Relaxed point defects in Ga3AlO6 (P-1)

Each is one defect in a periodic cell, named by the atoms that it adds and removes. Nearby atoms may have rearranged, and its site needn't be the most stable one. Unless it was free, the lattice is the bulk crystal's, which may come from another functional.

One interstitial As atom (Al10AsGa30O60, charge +4, atomic moments summing to 0.9 μB), loosely relaxed in r2SCAN:
101
Lattice="4.5004 7.4543 5.6025 7.4972 -4.6652 5.5853 9.0047 -1.3901 -5.5928" pbc="T T T"
O 7.534 -1.057 -4.296
O 8.975 -2.513 -2.19
O 12.064 -2.423 -2.03
Ga 12.01 0.661 -1.687
Ga 5.951 0.663 -1.627
Ga 8.943 0.738 -1.634
O 10.463 -0.263 -1.39
O 4.392 -0.325 -1.326
O 7.471 -0.326 -1.297
O 13.508 -0.329 -1.277
Al 7.53 -2.15 -1.024
Ga 10.463 -2.129 -0.988
Ga 12.002 3.838 -1.044
Al 13.533 -2.15 -0.948
O 13.541 -4.03 -0.366
O 5.892 2.036 -0.332
O 11.989 1.987 -0.344
O 9.019 2.053 -0.322
As 3 0.004 0.001
O 14.95 -2.083 0.345
O 5.993 -2.006 0.346
O 10.487 4.018 0.33
O 13.614 4.035 0.341
O 8.961 -2.018 0.357
O 12.036 -1.985 0.387
Ga 12.039 -3.918 0.979
Al 14.972 -3.899 1.016
Al 10.499 2.224 0.983
Ga 13.486 2.197 1.003
Ga 7.503 2.233 1.053
Al 4.527 2.28 1.069
O 16.476 0.189 1.35
O 1.607 0.335 1.324
O 4.402 0.404 1.287
O 7.456 0.343 1.424
O 10.483 0.405 1.351
O 13.567 0.336 1.456
Ga 5.907 -0.631 1.628
Ga 8.98 -0.618 1.58
Ga 11.999 -0.577 1.594
Ga 10.562 5.333 1.643
Ga 13.555 5.407 1.635
Ga 14.981 -0.833 1.709
O 10.438 -3.623 2.02
O 9.063 2.607 2.143
O 11.969 2.596 2.111
O 7.59 -3.532 2.183
O 13.527 -3.535 2.181
O 16.391 -3.476 2.165
O 3.048 2.617 2.154
O 5.943 2.568 2.177
O 15.206 2.582 2.182
Ga 10.509 -2.605 3.412
O 9.188 -1.182 3.412
O 11.797 -1.176 3.412
O 5.907 -1.125 3.401
O 7.453 4.846 3.447
O 4.558 4.894 3.424
O 10.611 4.882 3.429
O 15.034 -1.191 3.483
O 17.94 -1.201 3.451
Ga 5.989 2.036 3.923
Ga 8.987 2.135 3.879
Ga 12.023 2.238 3.885
Ga 7.591 -4.027 3.956
Ga 15.003 1.983 4
Ga 18.022 2.023 4.015
O 13.437 1.069 4.138
O 16.52 1.001 4.244
O 7.531 1.056 4.198
O 10.527 1.218 4.244
Ga 7.458 -0.829 4.53
Al 5.974 5.181 4.532
Ga 9.06 5.2 4.452
Ga 13.517 -0.792 4.59
Al 16.504 -0.818 4.611
Al 10.505 -0.446 4.739
O 7.504 -2.651 5.238
O 14.966 3.392 5.207
O 12.052 3.488 5.248
O 10.535 -2.717 5.253
O 6.075 3.385 5.251
O 8.935 3.382 5.283
O 9.063 -0.585 5.903
O 11.923 -0.589 5.935
O 15.014 -0.581 5.938
O 7.463 5.512 5.935
Al 7.492 3.243 6.446
Al 13.469 3.556 6.542
Ga 8.936 -2.401 6.734
Ga 10.54 3.625 6.655
O 13.495 1.736 6.871
O 10.467 1.74 6.989
O 16.54 1.669 6.983
Ga 9.011 0.661 7.307
Ga 14.992 0.746 7.28
Ga 12.009 0.76 7.263
O 8.811 3.978 7.776
Ga 7.491 5.399 7.776
O 10.542 2.453 9.763
O 13.596 2.393 9.901
